Relaxed surfaces of BaTiCuAgSe4 (I-4)

Miller indices refer to the conventional cell with roughly a = 6.9 Å, c = 8.6 Å. A slab's termination, or an adsorbate's site, needn't be the most stable one. Unless it was free, the lattice is the bulk crystal's, which may come from another functional.

A (001) slab (3 Ag, 3 Ba, 3 Cu, 12 Se and 3 Ti atoms), relaxed in r2SCAN with the first 10 atoms held:
24
Lattice="6.93 0 0 0 6.93 0 0 0 28.8308" pbc="T T F"
Cu 3.465 0 12.244
Ag 0 3.465 12.244
Se 2.197 2 13.002
Se 4.733 4.93 13.002
Ba 0 0 14.415
Ti 3.465 3.465 14.415
Se 4.93 2.197 15.829
Se 2 4.733 15.829
Ag 3.465 0 16.587
Cu 0 3.465 16.587
Se 1.212 1.614 8.688
Se 5.718 5.316 8.688
Cu 0 3.465 9.245
Ti 0 0 10.01
Ba 3.465 3.465 10.218
Se 5.451 1.226 11.471
Se 1.479 5.704 11.471
Se 1.291 1.427 17.374
Se 5.639 5.503 17.374
Ba 3.465 3.465 18.632
Ti 0 0 18.872
Ag 0 3.465 19.477
Se 5.539 1.434 20.181
Se 1.391 5.496 20.181

A (100) slab (3 Ag, 3 Ba, 3 Cu, 12 Se and 3 Ti atoms), relaxed in r2SCAN with the first 8 atoms held:
24
Lattice="6.93 0 0 0 8.6872 0 0 0 25.6596" pbc="T T F"
Se 4.733 1.414 11.365
Se 2 7.273 11.561
Ti 3.465 0 12.83
Ag 0 2.172 12.83
Ba 3.465 4.344 12.83
Cu 0 6.515 12.83
Se 4.93 7.273 14.098
Se 2.197 1.414 14.295
Se 1.092 6.005 7.759
Se 5.539 2.846 7.885
Ti 6.896 4.402 9.101
Ba 6.923 0.019 9.361
Ag 3.038 5.468 9.438
Cu 3.917 2.908 9.569
Se 1.613 3.008 10.332
Se 5.52 5.728 10.629
Se 1.41 5.728 15.031
Se 5.317 3.008 15.328
Cu 3.013 2.908 16.09
Ag 3.892 5.468 16.221
Ba 0.007 0.019 16.299
Ti 0.034 4.402 16.559
Se 1.391 2.846 17.775
Se 5.838 6.005 17.9

A (001) slab (3 Ag, 3 Ba, 3 Cu, 12 Se and 3 Ti atoms), relaxed in r2SCAN with the first 8 atoms held:
24
Lattice="6.93 0 0 0 6.93 0 0 0 28.0728" pbc="T T F"
Cu 3.465 0 12.244
Ag 0 3.465 12.244
Se 2.197 2 13.002
Se 4.733 4.93 13.002
Ba 0 0 14.415
Ti 3.465 3.465 14.415
Se 4.93 2.197 15.829
Se 2 4.733 15.829
Se 1.327 1.659 8.518
Se 5.603 5.271 8.518
Cu 0 3.465 9.289
Ag 3.465 0 9.549
Ti 0 0 9.75
Ba 3.465 3.465 10.313
Se 5.461 1.211 11.214
Se 1.469 5.719 11.214
Cu 0 3.465 16.646
Se 1.262 1.459 17.22
Se 5.668 5.471 17.22
Ba 3.465 3.465 18.548
Ti 0 0 18.687
Ag 3.465 0 19.593
Se 5.497 1.358 20.044
Se 1.433 5.572 20.044

A (101) slab (6 Ag, 6 Ba, 6 Cu, 24 Se and 6 Ti atoms), relaxed in r2SCAN with the first 22 atoms held:
48
Lattice="6.93 0 0 0 11.1127 0 0 0 32.0522" pbc="T T F"
Se 5.662 3.587 12.636
Se 2.197 9.144 12.636
Ba 3.465 1.235 13.317
Ba 0 6.791 13.317
Se 2 4.316 14.153
Se 5.465 9.872 14.153
Cu 0 2.933 14.672
Cu 3.465 8.489 14.672
Se 1.268 1.093 15.763
Se 4.733 6.649 15.763
Ti 3.465 4.63 16.026
Ti 0 10.187 16.026
Se 4.93 2.734 16.136
Se 1.465 8.29 16.136
Ag 3.465 0.772 17.38
Ag 0 6.328 17.38
Se 2.197 4.822 18.053
Se 5.662 10.378 18.053
Ba 0 2.469 18.735
Ba 3.465 8.026 18.735
Se 5.465 5.551 19.57
Se 2 11.107 19.57
Ba 0.042 0.453 8.386
Se 2.041 9.085 8.568
Se 5.604 3.479 8.66
Cu 4.001 2.349 9.915
Cu 0.598 7.832 9.923
Se 5.213 7.457 10.432
Se 4.744 0.044 10.476
Se 1.738 1.925 10.533
Se 1.493 5.659 10.517
Ti 3.433 9.105 10.534
Ti 0.093 3.726 10.626
Ag 4.096 4.964 10.769
Ag 6.72 9.843 11.699
Cu 6.794 10.149 20.161
Cu 2.714 5.254 20.382
Se 5.107 1.824 21.383
Se 1.751 7.279 21.411
Se 1.401 3.537 21.456
Ti 0.071 5.54 21.516
Ti 3.587 11.08 21.531
Se 5.114 9.219 21.555
Ag 0.514 0.76 22.083
Ag 4.229 6.69 22.096
Se 2.506 0.241 23.633
Ba 3.586 3.327 23.648
Se 5.916 5.539 23.655

A (110) slab (6 Ag, 6 Ba, 6 Cu, 24 Se and 6 Ti atoms), relaxed in r2SCAN with the first 24 atoms held:
48
Lattice="8.6872 0 0 0 9.8005 0 0 0 30.5007" pbc="T T F"
Se 1.414 0.139 12.283
Se 5.757 5.039 12.283
Cu 2.172 2.45 12.8
Ag 6.515 2.45 12.8
Ag 2.172 7.35 12.8
Cu 6.515 7.35 12.8
Se 1.414 4.761 13.318
Se 5.757 9.662 13.318
Se 2.93 1.933 15.112
Se 7.273 6.833 15.112
Ba 0 0 15.25
Ti 4.344 0 15.25
Ti 0 4.9 15.25
Ba 4.344 4.9 15.25
Se 7.273 2.967 15.389
Se 2.93 7.868 15.389
Se 5.757 0.139 17.183
Se 1.414 5.039 17.183
Ag 2.172 2.45 17.7
Cu 6.515 2.45 17.7
Cu 2.172 7.35 17.7
Ag 6.515 7.35 17.7
Se 5.757 4.761 18.218
Se 1.414 9.662 18.218
Se 1.187 9.439 8.241
Se 5.773 5.064 8.412
Ag 1.799 1.91 8.961
Cu 5.468 2.979 9.414
Se 2.637 6.786 10.21
Se 7.299 1.867 10.255
Ti 4.375 5.177 10.313
Ti 0.005 9.687 10.289
Ba 8.529 4.966 10.384
Ba 4.282 9.547 10.422
Se 7.18 7.868 10.491
Se 3.318 2.971 10.611
Se 3.318 6.83 19.89
Se 7.18 1.932 20.009
Ba 4.282 0.253 20.078
Ba 8.529 4.835 20.116
Ti 0.005 0.114 20.212
Ti 4.375 4.624 20.188
Se 7.299 7.934 20.245
Se 2.637 3.014 20.29
Cu 5.468 6.821 21.086
Ag 1.799 7.891 21.54
Se 5.773 4.737 22.089
Se 1.187 0.362 22.259
